Relaxed crystal structures

Mn2InO5 (Pbam), relaxed in r2SCAN+U:
{"group": "Pbam", "cell": {"a": 7.627, "b": 8.02, "c": 5.62}, "sites": [["Mn", "4e", 0, 0, 0.2437], ["Mn", "4g", 0.1044, 0.3434, 0], ["In", "4h", 0.1537, 0.6469, 0.5], ["O", "4f", 0, 0.5, 0.2369], ["O", "4g", 0.1294, 0.9014, 0], ["O", "4h", 0.1432, 0.9174, 0.5], ["O", "8i", 0.1398, 0.1919, 0.2501]]}

AgMnVO5 (Pbam), relaxed in r2SCAN+U:
{"group": "Pbam", "cell": {"a": 7.675, "b": 8.082, "c": 5.767}, "sites": [["Mn", "4e", 0, 0, 0.2555], ["V", "4g", 0.1236, 0.3551, 0], ["Ag", "4h", 0.1362, 0.6473, 0.5], ["O", "4f", 0, 0.5, 0.1965], ["O", "4g", 0.1569, 0.9249, 0], ["O", "4h", 0.1408, 0.9359, 0.5], ["O", "8i", 0.1107, 0.2082, 0.226]]}

BiMnAuO5 (Pbam), relaxed in r2SCAN+U:
{"group": "Pbam", "cell": {"a": 8.077, "b": 8.834, "c": 5.752}, "sites": [["Mn", "4e", 0, 0, 0.2383], ["Au", "4g", 0.0639, 0.341, 0], ["Bi", "4h", 0.1822, 0.6618, 0.5], ["O", "4f", 0, 0.5, 0.2356], ["O", "4g", 0.1321, 0.9358, 0], ["O", "4h", 0.1525, 0.95, 0.5], ["O", "8i", 0.1047, 0.1943, 0.2558]]}

TlMnAuO5 (Pbam), relaxed in r2SCAN+U:
{"group": "Pbam", "cell": {"a": 8.026, "b": 8.486, "c": 5.72}, "sites": [["Mn", "4e", 0, 0, 0.2413], ["Au", "4g", 0.0765, 0.3423, 0], ["Tl", "4h", 0.158, 0.6656, 0.5], ["O", "4f", 0, 0.5, 0.2474], ["O", "4g", 0.1273, 0.9267, 0], ["O", "4h", 0.1452, 0.9321, 0.5], ["O", "8i", 0.1147, 0.1957, 0.2604]]}

BiMnHfO5 (Pbam), relaxed in r2SCAN+U:
{"group": "Pbam", "cell": {"a": 7.781, "b": 8.729, "c": 6.195}, "sites": [["Hf", "4e", 0, 0, 0.2397], ["Mn", "4g", 0.0944, 0.356, 0], ["Bi", "4h", 0.1659, 0.6663, 0.5], ["O", "4f", 0, 0.5, 0.1999], ["O", "4g", 0.1436, 0.9089, 0], ["O", "4h", 0.1655, 0.9449, 0.5], ["O", "8i", 0.1292, 0.2083, 0.2493]]}

BiMnTiO5 (Pbam), relaxed in r2SCAN+U:
{"group": "Pbam", "cell": {"a": 7.66, "b": 8.623, "c": 5.893}, "sites": [["Ti", "4e", 0, 0, 0.2384], ["Mn", "4g", 0.0938, 0.3526, 0], ["Bi", "4h", 0.1621, 0.665, 0.5], ["O", "4f", 0, 0.5, 0.2106], ["O", "4g", 0.1421, 0.9185, 0], ["O", "4h", 0.1591, 0.9465, 0.5], ["O", "8i", 0.1192, 0.2021, 0.2457]]}

PbMnTaO5 (Pbam), relaxed in r2SCAN:
{"group": "Pbam", "cell": {"a": 7.871, "b": 8.908, "c": 6.081}, "sites": [["Ta", "4e", 0, 0, 0.2439], ["Mn", "4g", 0.0823, 0.3553, 0], ["Pb", "4h", 0.1317, 0.6617, 0.5], ["O", "4f", 0, 0.5, 0.2025], ["O", "4g", 0.1553, 0.939, 0], ["O", "4h", 0.1534, 0.9507, 0.5], ["O", "8i", 0.0926, 0.2051, 0.231]]}

BiMnPtO5 (Pbam), relaxed in r2SCAN:
{"group": "Pbam", "cell": {"a": 7.494, "b": 8.649, "c": 6.054}, "sites": [["Pt", "4e", 0, 0, 0.245], ["Mn", "4g", 0.089, 0.3516, 0], ["Bi", "4h", 0.1482, 0.6661, 0.5], ["O", "4f", 0, 0.5, 0.2054], ["O", "4g", 0.1506, 0.9225, 0], ["O", "4h", 0.1612, 0.9353, 0.5], ["O", "8i", 0.1197, 0.2089, 0.25]]}

BiMnSnO5 (Pbam), relaxed in r2SCAN+U:
{"group": "Pbam", "cell": {"a": 7.762, "b": 8.692, "c": 6.13}, "sites": [["Sn", "4e", 0, 0, 0.2398], ["Mn", "4g", 0.0918, 0.3538, 0], ["Bi", "4h", 0.1625, 0.6638, 0.5], ["O", "4f", 0, 0.5, 0.2023], ["O", "4g", 0.1474, 0.9077, 0], ["O", "4h", 0.163, 0.9411, 0.5], ["O", "8i", 0.1275, 0.2067, 0.2511]]}

PbMnVO5 (Pbam), relaxed in r2SCAN:
{"group": "Pbam", "cell": {"a": 7.752, "b": 8.851, "c": 5.8}, "sites": [["Mn", "4e", 0, 0, 0.254], ["V", "4g", 0.1274, 0.3627, 0], ["Pb", "4h", 0.1334, 0.6656, 0.5], ["O", "4f", 0, 0.5, 0.1962], ["O", "4g", 0.1591, 0.9365, 0], ["O", "4h", 0.1461, 0.9527, 0.5], ["O", "8i", 0.1088, 0.2326, 0.2229]]}

CdMnVO5 (Pbam), relaxed in r2SCAN:
{"group": "Pbam", "cell": {"a": 7.577, "b": 8.436, "c": 5.641}, "sites": [["Mn", "4e", 0, 0, 0.2571], ["V", "4g", 0.1295, 0.356, 0], ["Cd", "4h", 0.1363, 0.6589, 0.5], ["O", "4f", 0, 0.5, 0.2066], ["O", "4g", 0.1555, 0.9293, 0], ["O", "4h", 0.1508, 0.9379, 0.5], ["O", "8i", 0.1178, 0.2243, 0.2359]]}

SrMnVO5 (Pbam), relaxed in r2SCAN:
{"group": "Pbam", "cell": {"a": 7.733, "b": 8.831, "c": 5.738}, "sites": [["Mn", "4e", 0, 0, 0.2542], ["V", "4g", 0.1254, 0.3631, 0], ["Sr", "4h", 0.1372, 0.6693, 0.5], ["O", "4f", 0, 0.5, 0.1991], ["O", "4g", 0.1603, 0.9362, 0], ["O", "4h", 0.1474, 0.9527, 0.5], ["O", "8i", 0.1064, 0.2329, 0.2257]]}

BiMnTiO5 (Pbam), relaxed in r2SCAN+U:
{"group": "Pbam", "cell": {"a": 7.639, "b": 8.87, "c": 5.795}, "sites": [["Mn", "4e", 0, 0, 0.2508], ["Ti", "4g", 0.126, 0.3608, 0], ["Bi", "4h", 0.1576, 0.6683, 0.5], ["O", "4f", 0, 0.5, 0.2113], ["O", "4g", 0.1494, 0.9299, 0], ["O", "4h", 0.1559, 0.9499, 0.5], ["O", "8i", 0.1253, 0.2187, 0.2429]]}
